Relaxed structures: amorphous As32Te42Se26

A learned potential made each cell by melting and quenching, and DFT then relaxed it at 0 K.

A cell of the glass, with its volume free (32 As, 26 Se and 42 Te atoms), relaxed in r2SCAN+rVV10:
100
Lattice="14.7704 0 0 0 14.7704 0 0 0 14.7704" pbc="T T T"
As 0.781 2.056 0.133
As 6.39 14.145 0.112
Te 6.917 1.981 0.223
Te 12.896 10.371 0.436
Te 10.998 6.721 0.463
Te 0.568 11.866 0.676
Te 4.534 4.788 0.762
Te 6.985 6.043 0.91
Te 7.554 10.754 1.023
Se 2.709 14.132 1.107
Te 10.005 1.551 1.236
As 8.253 13.286 1.514
Te 11.877 12.842 1.614
Te 1.113 3.815 2.056
Se 4.293 10.879 2.141
Te 1.708 8.161 2.166
Te 12.574 1.199 2.419
As 4.499 13.246 2.615
As 1.269 14.594 3.003
Te 10.591 7.359 3.084
Te 12.357 3.884 3.372
Se 6.916 1.814 3.529
As 2.337 10.411 3.521
Te 10.254 10.037 3.669
As 9.303 1.459 3.807
As 4.633 7.862 3.817
Te 2.258 2.05 3.894
Te 14.296 7.877 3.884
As 9.794 3.906 4.057
Se 13.937 11.699 4.235
Se 6.942 8.245 4.39
Te 2.914 13.399 4.737
Se 4.238 5.657 4.752
Te 6.813 12.881 4.839
As 5.832 0.509 5.295
As 12.305 10.233 5.305
As 13.072 13.716 5.288
Se 3.546 9.371 5.381
Se 0.696 4.568 5.759
As 1.093 6.9 5.86
As 6.173 5.093 6.067
As 13.086 4.643 6.331
Te 11.012 12.403 6.274
Te 9.428 7.112 6.542
As 6.772 7.444 6.649
Te 9.815 4.115 6.723
Te 13.352 2.16 7.172
As 5.939 11.992 7.174
Se 14.558 13.985 7.232
Te 7.232 1.165 7.406
As 14.011 7.629 7.436
Te 1.046 10.823 7.36
Te 10.705 1.355 7.505
Se 7.857 10.546 7.488
Te 3.897 2.23 8.09
Se 5.319 4.94 8.32
Te 3.419 6.854 8.389
Se 13.569 5.595 8.608
As 13.948 12.114 8.652
Te 3.4 14.284 8.767
Te 11.25 9.465 8.893
As 6.548 13.813 8.883
As 10.274 7.005 9.054
Te 0.971 8.682 9.094
Te 1.717 3.12 9.576
Se 8.791 13.177 9.617
Te 9.419 2.263 9.941
As 8.119 10.87 9.881
Se 8.124 7.232 10.099
Se 5.657 11.062 10.209
Se 0.528 12.68 10.531
Se 5.412 2.163 10.949
As 13.2 1 11.024
As 4.029 0.213 11.276
Te 3.091 6.164 11.293
As 3.377 8.757 11.434
As 1.845 1.328 11.531
Se 11.54 12.241 11.468
Se 13.799 3.311 11.6
Te 12.113 9.593 11.55
Te 13.219 6.667 11.781
Te 10.787 0.812 11.886
Se 10.92 5.515 12.07
As 7.343 1.669 12.347
As 9.169 7.23 12.305
As 13.75 12.419 12.414
Se 7.34 14.016 12.625
Se 1.25 9.165 12.661
As 5.671 11.208 12.676
Te 7.52 5.326 13.041
Se 3.465 12.162 13.025
Se 5.054 8.909 13.197
Se 13.546 14.736 13.173
Se 2.53 2.726 13.38
Te 9.426 10.861 13.717
Te 13.365 3.393 14.094
Te 2.759 6.466 14.312
As 2.519 10.329 14.383
Te 13.684 7.425 14.53
As 10.021 13.33 14.543

A cell of the glass, with its volume free (32 As, 26 Se and 42 Te atoms), relaxed in r2SCAN+rVV10:
100
Lattice="14.7191 0 0 0 14.7191 0 0 0 14.7191" pbc="T T T"
Te 6.891 2.062 0.034
Se 12.009 1.31 0.13
Te 8.854 9.413 0.284
Se 2.635 7.964 0.51
Te 9.889 13.529 0.679
Te 11.188 11.058 0.891
Te 12.197 5.271 1.008
Te 4.505 1.241 1.208
Te 0.396 10.926 1.297
Se 0.879 14.518 1.266
Te 6.862 10.928 1.439
Se 8.53 4.826 1.473
As 0.575 7.29 1.638
Se 0.95 4.965 2.064
Te 3 11.5 2.072
As 13.831 13.12 2.127
As 6.524 6.082 2.159
As 0.193 1.858 2.265
Te 12.353 1.376 2.683
As 7.039 13.943 2.92
Te 11.855 7.998 3.079
Te 7.543 8.172 3.523
Se 3.66 6.968 3.662
As 1.522 8.17 3.836
Te 9.54 13.581 3.803
Se 6.599 1.373 3.976
Te 10.772 10.713 3.953
As 2.347 5.006 4.08
As 13.427 9.742 4.224
As 8.862 2.158 4.281
Te 5.421 12.461 4.449
Te 3.214 14.157 4.403
Se 14.456 12.734 4.454
As 9.895 5.813 4.585
Te 0.699 1.715 4.89
Te 7.656 4.322 5.18
Se 0.747 6.394 5.283
Se 11.583 4.303 5.423
As 13.568 14.657 5.616
As 7.306 7.385 6.081
Te 7.898 11.528 6.276
Se 9.567 1.147 6.389
Se 1.663 10.405 6.446
Se 9.675 7.255 6.498
Te 13.237 8.539 6.534
Te 10.637 11.258 6.778
Te 3.557 0.859 6.872
Te 4.495 9.35 6.969
Te 6.136 0.417 7.546
As 7.076 9.387 7.582
Se 3.697 5.229 7.652
As 3.394 11.615 7.676
Se 14.462 4.008 7.833
As 11.097 4.347 7.778
As 8.974 2.948 7.879
Te 0.033 14.099 7.92
As 12.664 2.446 8.152
As 14.681 10.072 8.197
As 5.646 4.081 8.543
As 1.405 2.689 8.966
Te 12.368 13.308 9.129
Se 6.458 6.277 9.217
Se 1.273 8.279 9.243
As 9.855 9.368 9.188
Te 6.114 13.1 9.5
Se 9.312 11.642 9.741
Se 9.441 1.506 9.835
As 2.606 4.712 9.769
As 12.332 9.47 9.83
Se 12.399 7.066 9.899
Te 8.806 5.842 10.179
Te 2.549 11.293 10.171
As 14.689 6.573 10.415
Se 4.435 3.303 10.541
Te 12.586 2.735 10.808
Te 3.749 13.762 10.767
As 7.895 2.723 11.237
As 0.418 2.444 11.263
Se 0.649 0.021 11.407
Te 8.853 8.284 11.468
Te 4.039 7.593 11.563
As 13.029 14.056 11.643
As 8.949 11.243 12.112
Te 6.544 0.696 12.34
Se 6.491 11.181 12.263
Te 12.2 10.182 12.376
Se 14.001 11.955 12.495
Te 9.951 13.621 12.53
Se 0.085 7.023 12.796
As 5.234 5.676 12.935
As 1.954 8.559 12.96
Se 9.453 3.143 13.072
Te 10.909 6.613 13.703
As 8.574 5.31 13.802
Te 2.875 2.158 13.891
Te 3.492 12.197 14.069
As 6.097 12.638 14.117
Te 13.516 3.328 14.264
Te 3.204 4.848 14.444
Te 6.071 7.551 14.712

A cell of the glass, with its volume free (32 As, 26 Se and 42 Te atoms), relaxed in r2SCAN+rVV10:
100
Lattice="14.6482 0 0 0 14.6482 0 0 0 14.6482" pbc="T T T"
As 14.593 14.488 0.026
Se 0.716 5.707 0.09
Se 9.87 3.319 0.187
Te 7.756 14.487 0.688
As 0.029 7.933 0.84
Te 9.834 11.62 0.833
Te 12.062 7.36 0.918
As 1.838 11.751 0.914
Se 2.87 2.883 1.189
Se 2.042 14.159 1.286
Te 6.048 9.332 1.375
Te 13.889 11.238 1.421
Se 4.084 6.24 1.623
Te 13.653 2.444 1.831
Se 8.324 6.412 1.977
Te 5.635 12.028 2.013
As 5.108 2.772 2.125
As 9.976 4.576 2.223
As 2.33 4.81 2.56
As 11.07 12.908 2.825
Se 2.679 10.969 3.053
Se 0.665 7.636 3.163
Se 8.314 3.211 3.328
Se 4.94 0.721 3.406
Te 11.788 1.417 3.611
As 6.969 5.221 3.672
As 6.762 8.993 3.923
As 0.665 9.935 3.934
As 9.79 9.814 4.091
Se 11.892 10.992 4.137
Se 9.134 13.349 4.098
Te 13.492 5.024 4.153
Se 10.814 7.621 4.218
Te 0.906 1.027 4.296
Se 6.266 11.214 4.569
Te 4.609 7.646 4.739
Te 3.667 4.239 4.832
As 3.478 1.573 5.162
As 12.192 3.234 5.522
Se 14.612 12.627 5.577
As 12.318 8.436 5.901
Te 7.991 5.97 6.041
Te 1.716 9.207 6.214
Te 3.667 13.301 6.213
Te 10.928 13.945 6.252
Se 8.991 10.058 6.386
Se 8.323 2.008 6.554
Te 14.375 2.165 6.612
Te 13.427 6.202 6.7
As 5.647 6.682 6.951
As 14.356 10.692 7.149
Se 7.28 13.17 7.167
As 1.216 13.788 7.255
Te 4.954 10.599 7.501
Te 5.631 2.197 7.552
As 10.515 8.696 7.66
As 8.982 0.1 7.861
As 5.352 14.247 8.16
As 6.505 8.584 8.339
Te 12.753 0.114 8.467
Te 2.88 2.318 8.659
Te 9.665 3.142 8.715
Se 11.57 10.505 8.846
Se 0.859 11.955 8.875
Te 3.297 6.124 9.041
As 3.053 10.054 9.359
Te 13.373 8.759 9.566
Te 14.13 3.497 10.147
Te 11.596 4.814 10.124
Te 7.27 4.24 10.185
Te 8.956 6.52 10.366
Te 4.798 8.143 10.358
Se 11.368 13.493 10.405
Se 3.108 13.735 10.434
Te 1.161 6.414 10.918
Se 6.011 11.231 10.896
As 14.13 1.04 11.153
Te 3.644 2.782 11.245
Te 6.737 0.495 11.337
As 3.655 11.545 11.33
As 11.621 0.907 11.626
Te 10.91 8.731 11.77
Te 1.082 9.019 11.848
As 4.209 0.37 12.229
Te 0.352 12.765 12.626
Te 6.044 5.425 12.652
Te 12.288 6.545 12.914
As 8.081 13.537 12.892
As 8.569 6.096 12.961
As 6.656 11.485 13.221
As 11.148 12.255 13.24
Se 0.503 1.763 13.29
As 13.32 10.989 13.503
Te 8.801 8.622 13.65
Te 3.07 8.838 13.929
Se 11.578 14.542 13.855
Te 12.31 3.322 14.087
As 3.028 6.211 14.072
Se 4.65 12.404 14.1
Te 6.19 1.989 14.462

A cell of the glass, with its volume free (32 As, 26 Se and 42 Te atoms), relaxed in r2SCAN+rVV10:
100
Lattice="14.7149 0 0 0 14.7149 0 0 0 14.7149" pbc="T T T"
Te 0.16 3.896 0.209
Se 8.965 8.023 0.178
Te 0.781 11.95 0.382
As 1.026 6.403 0.529
Te 10.253 2.41 0.554
As 10.161 5.949 0.577
Se 10.452 11.397 0.851
As 4.847 12.245 0.978
Te 13.313 14.149 1.281
Te 4.536 0.153 1.444
As 8.16 11.084 1.551
Se 5.622 5.829 1.725
Se 3.081 9.054 1.655
Te 7.282 0.413 1.896
Se 12.107 6.554 1.894
Te 3.625 3.165 1.958
Te 12.321 2.41 2.414
Se 1.929 12.548 2.614
As 6.629 7.834 2.779
As 7.097 4.381 2.95
As 1.485 2.024 3.195
Se 5.36 11.549 3.183
Te 14.349 9.751 3.363
Te 10.407 14.342 3.404
As 2.225 10.37 3.54
Te 11.423 4.765 3.649
Se 8.379 6.372 3.57
Te 7.817 12.886 3.574
Te 0.138 7.182 4.137
Te 3.273 5.578 4.386
Te 9.213 9.411 4.396
Se 2.476 0.308 4.714
Se 1.094 3.754 4.727
Te 4.942 8.075 4.774
As 13.753 13.143 4.828
Te 5.685 3.917 5.183
Se 7.644 1.975 5.538
As 9.875 2.769 5.589
Te 11.525 11.89 5.595
Te 13.289 0.86 5.781
Te 11.117 7.987 5.833
As 10.714 0.398 5.922
Te 7.109 9.935 6.193
Se 1.048 7.955 6.43
As 5.527 13.748 6.36
Te 0.785 12.127 6.588
As 2.294 1.412 6.808
As 12.67 9.864 6.864
As 2.892 6.452 6.961
Se 8.474 5.642 7.169
Te 12.534 4.618 7.317
Te 7.932 14.092 7.412
Te 4.795 1.18 7.654
Te 4.494 11.728 7.739
As 10.06 3.883 7.835
Se 1.686 4.546 7.868
Te 8.787 11.519 7.942
Te 1.159 14.182 8.305
As 8.906 7.718 8.367
Te 2.87 8.86 9.13
Se 4.968 4.679 9.2
Se 12.049 13.105 9.322
Se 0.318 8.998 9.439
Te 11.591 9.93 9.369
Se 10.929 7.443 9.662
Se 10.545 1.443 9.885
Te 12.858 4.975 10.042
Se 7.145 7.49 10.095
As 7.173 5.083 10.176
As 1.574 5.051 10.254
Te 5.669 11.645 10.276
Te 6.713 0.963 10.5
Se 3.002 1.76 10.55
Te 14.702 2.989 10.644
As 10.134 13.858 10.584
As 3.709 4.023 11.115
As 0.988 10.626 11.076
As 9.56 2.922 11.54
As 13.381 13.695 11.451
Te 3.432 7.56 11.72
Te 3.782 12.932 11.805
As 4.599 0.751 12.051
Se 9.155 10.423 12.176
Te 13.546 11.272 12.466
As 8.202 1.232 12.718
Se 11.333 13.982 12.694
Te 6.965 5.441 12.799
As 1.605 9.017 12.861
As 11.505 3.247 13.128
Se 11.124 5.681 13.1
Te 6.813 10.2 13.154
Te 14.266 7.439 13.272
Se 14.099 0.605 13.869
Te 6.614 2.941 13.963
As 10.559 9.546 13.972
Te 1.998 0.44 14.204
As 2.544 3.094 14.23
Se 3.2 6.26 14.281
As 3.073 10.52 14.493
As 7.057 12.467 14.537

A cell of the glass, with its volume free (32 As, 26 Se and 42 Te atoms), relaxed in r2SCAN+rVV10:
100
Lattice="14.8377 0 0 0 14.8377 0 0 0 14.8377" pbc="T T T"
As 7.592 10.774 0.025
Te 0.646 10.25 0.484
Te 1.215 14.684 0.628
Te 12.877 6.957 0.653
Se 2.459 3.478 0.783
As 1.457 5.657 0.758
As 12.362 0.409 0.906
As 10.737 12.267 0.907
Se 8.437 3.85 1.084
As 6.517 2.466 1.267
Se 14.046 4.734 1.266
As 9.358 7.612 1.284
Te 3.656 9.327 1.266
Te 7.008 6.384 1.538
Te 2.049 12.294 1.75
As 7.024 13.613 1.925
Se 12.704 12.964 2.002
Te 6.259 9.069 2.332
As 4.06 4.212 2.537
Se 14.655 9.119 2.711
Te 11.383 1.799 2.901
Te 8.988 12.214 3.006
Te 7.538 0.975 3.221
Te 2.409 6.252 3.157
Se 5.274 12.759 3.325
Te 13.97 2.387 3.57
Se 3.451 2.281 3.828
Te 12.014 6.793 3.824
Te 11.711 9.546 3.873
As 1.578 9.428 4.443
Te 0.016 14.664 4.404
Te 6.5 4.343 4.493
Te 9.06 9.216 4.733
As 6.392 11.556 5.129
As 5.189 2.319 5.52
Se 0.926 11.512 5.481
Te 12.654 13.618 5.647
Te 10.484 3.966 5.801
Se 0.638 4.314 5.938
Se 0.249 8.219 6.038
Te 8.271 13.176 6.159
As 7.919 5.993 6.277
Se 9.203 1.654 6.394
As 2.865 5.194 6.368
Se 5.82 7.244 6.402
Te 11.929 6.65 6.64
As 13.977 10.356 6.622
Se 4.594 11.874 6.672
As 4.101 14.242 6.763
As 0.735 2.372 7.34
Te 9.632 8.215 7.287
Se 3.998 3.353 7.419
Se 13.196 2.018 7.516
Te 3.256 9.027 8.05
As 13.456 14.481 8.014
As 6.086 0.42 8.167
As 9.927 3.057 8.163
As 5.876 8.767 8.278
Se 2.389 13.908 8.386
Te 7.766 4.635 8.626
Se 7.329 13.253 8.559
Te 2.494 6.44 8.725
Te 11.074 13.87 8.931
Te 14.667 10.924 9.131
Te 1.024 3.598 9.728
Te 13.44 4.913 9.875
Te 12.067 10.564 9.917
Te 9.826 6.239 9.995
Se 5.927 7.167 10.107
As 3.883 13.274 10.198
Te 8.578 10.021 10.263
As 14.538 7.264 10.407
Te 4.976 0.792 10.5
Se 8.952 1.671 11.035
Te 14.728 0.901 11.169
As 11.371 1.573 11.165
As 7.938 7.715 11.348
Te 12.16 8.092 11.363
As 6.757 11.495 11.576
As 11.163 13.995 11.617
Se 3.581 4.39 11.659
As 3.037 6.763 11.866
As 2.081 13.315 11.908
Se 7.178 4.541 12.266
Te 13.615 13.406 12.291
Se 0.7 6.878 12.603
Te 2.48 10.741 12.581
Se 8.187 12.546 13.141
As 6.063 9.725 13.213
Te 14.599 2.625 13.32
As 8.572 2.815 13.279
As 5.128 4.221 13.52
Te 11.789 2.641 13.614
Te 3.318 14.775 13.682
Se 6.971 1.189 14.064
Te 4.486 6.696 14.177
Se 9.328 9.171 14.299
As 4.373 11.186 14.304
Te 10.533 5.919 14.477
Se 10.29 14.476 14.805

A cell of the glass, with its volume free (32 As, 26 Se and 42 Te atoms), relaxed in r2SCAN+rVV10:
100
Lattice="14.7548 0 0 0 14.7548 0 0 0 14.7548" pbc="T T T"
Te 1.348 12.05 0.137
Se 10.283 3.629 0.198
Te 12.698 13.059 0.268
Se 12.88 7.662 0.365
As 3.939 11.832 0.545
Te 2.646 7.51 0.597
As 6.301 0.068 0.894
As 10.816 1.355 0.869
As 1.542 4.923 1.04
Te 14.734 1.681 1.522
Te 12.648 5.454 1.755
Se 8.69 3.911 2.019
Se 3.418 3.981 2.031
Te 4.793 6.833 2.327
Te 7.38 12.882 2.309
As 4.348 0.335 2.432
Te 5.856 9.505 2.493
Se 10.01 10.17 2.617
As 1.308 12.305 2.781
Te 13.548 13.075 2.945
As 8.287 8.484 2.998
Se 5.661 2.091 3.429
Se 1.25 9.939 3.398
Te 12.828 2.541 3.494
As 9.585 5.495 3.577
Te 14.588 5.851 3.658
As 11.456 8.656 3.876
As 11.267 0.389 4.023
Te 5.073 13.099 4.015
Te 7.031 5.222 4.391
Se 9.175 1.456 4.527
As 2.136 1.559 4.647
As 12.914 10.455 5.02
Se 3.796 4.677 5.334
Se 7.989 8.997 5.346
As 4.373 2.369 5.461
Te 10.895 4.128 5.514
As 1.585 10.101 5.825
Te 0.132 12.983 5.834
Te 12.804 6.141 5.864
Te 2.684 14.019 5.884
As 4.795 8.244 5.98
As 10.227 8.564 6.085
Se 2.452 7.829 6.293
Se 11.847 0.009 6.355
Te 0.717 2.875 6.454
Se 14.214 9.101 6.545
Te 8.158 12.865 6.466
Se 5.129 10.578 6.625
Te 10.924 11.068 6.684
As 9.47 0.417 6.804
As 7.85 5.902 6.837
Te 6.302 0.014 7.215
As 2.541 4.55 7.419
Se 7.738 3.702 7.767
Te 5.597 6.748 7.99
Te 12.16 2.916 8.738
As 2.345 1.237 8.755
Se 3.847 3.076 8.936
As 4.896 11.396 8.886
Se 9.998 6.394 9.035
Te 12.828 12.156 9.157
As 1.752 12.947 9.173
As 12.974 5.31 9.36
Te 7.891 8.542 9.572
Se 2.686 10.77 9.601
Te 9.719 14.062 9.708
As 8.975 4.363 9.775
Te 7.163 0.345 9.913
Se 14.607 8.573 10.062
As 12.383 9.726 10.12
Te 0.708 4.69 10.159
Se 3.448 14.372 10.173
Se 5.673 9.671 10.384
Te 0.265 1.921 10.578
Se 7.125 5.22 11.133
As 9.457 10.107 11.076
Te 14.66 13.101 11.052
Te 11.092 1.462 11.154
Te 11.889 5.862 11.801
Se 5.095 2.055 12.057
Te 7.543 11.651 12.066
As 0.033 8.939 12.425
As 7.161 3.215 12.499
Se 12.701 10.22 12.462
Te 3.464 6.836 12.808
Te 12.692 3.39 12.877
Te 1.56 1.207 12.954
Te 2.244 4.172 13.218
As 14.059 6.697 13.295
Te 9.845 8.692 13.284
Te 9.406 0.4 13.534
Te 7.27 7.747 13.548
Se 4.331 10.058 13.703
Te 4.898 13.708 13.723
Te 9.637 12.389 13.894
As 4.287 2.787 14.368
As 6.636 10.135 14.372
As 13.006 0.931 14.478
Se 6.171 4.229 14.481
